Relaxed crystal structures

Ag2PdBr6 (P-31c), relaxed in r2SCAN+rVV10:
{"group": "P-31c", "cell": {"a": 6.765, "c": 11.787}, "sites": [["Ag", "2b", 0, 0, 0], ["Ag", "2c", "1/3", "2/3", 0.25], ["Pd", "2d", "2/3", "1/3", 0.25], ["Br", "12i", 0.3624, 0.0332, 0.1262]]}

Ag2PdBr6 (P-31m), relaxed in r2SCAN+rVV10:
{"group": "P-31m", "cell": {"a": 6.551, "c": 6.101}, "sites": [["Ag", "2d", "1/3", "2/3", 0.5], ["Pd", "1a", 0, 0, 0], ["Br", "6k", 0.3189, 0, 0.2333]]}

Cu2PtBr6 (P-31m), relaxed in r2SCAN+rVV10:
{"group": "P-31m", "cell": {"a": 6.313, "c": 5.881}, "sites": [["Cu", "2d", "1/3", "2/3", 0.5], ["Pt", "1a", 0, 0, 0], ["Br", "6k", 0.332, 0, 0.246]]}

Ag2PdBr6 (P-31m), relaxed in r2SCAN+rVV10:
{"group": "P-31m", "cell": {"a": 6.857, "c": 6.191}, "sites": [["Ag", "2c", "1/3", "2/3", 0], ["Pd", "1a", 0, 0, 0], ["Br", "6k", 0.2948, 0, 0.2361]]}

Ag2PdBr6 (C2/m), relaxed in r2SCAN+rVV10:
{"group": "C2/m", "cell": {"a": 6.562, "b": 11.428, "c": 6.627, "beta": 109.42}, "sites": [["Ag", "4g", 0, 0.1715, 0], ["Pd", "2c", 0, 0, 0.5], ["Br", "4i", 0.2461, 0, 0.2853], ["Br", "8j", 0.2648, 0.342, 0.2595]]}

Na2PdBr6 (C2/m), relaxed in r2SCAN+rVV10:
{"group": "C2/m", "cell": {"a": 6.826, "b": 11.847, "c": 6.85, "beta": 111.6}, "sites": [["Na", "4g", 0, 0.1664, 0], ["Pd", "2c", 0, 0, 0.5], ["Br", "4i", 0.2353, 0, 0.2947], ["Br", "8j", 0.2689, 0.3519, 0.2708]]}
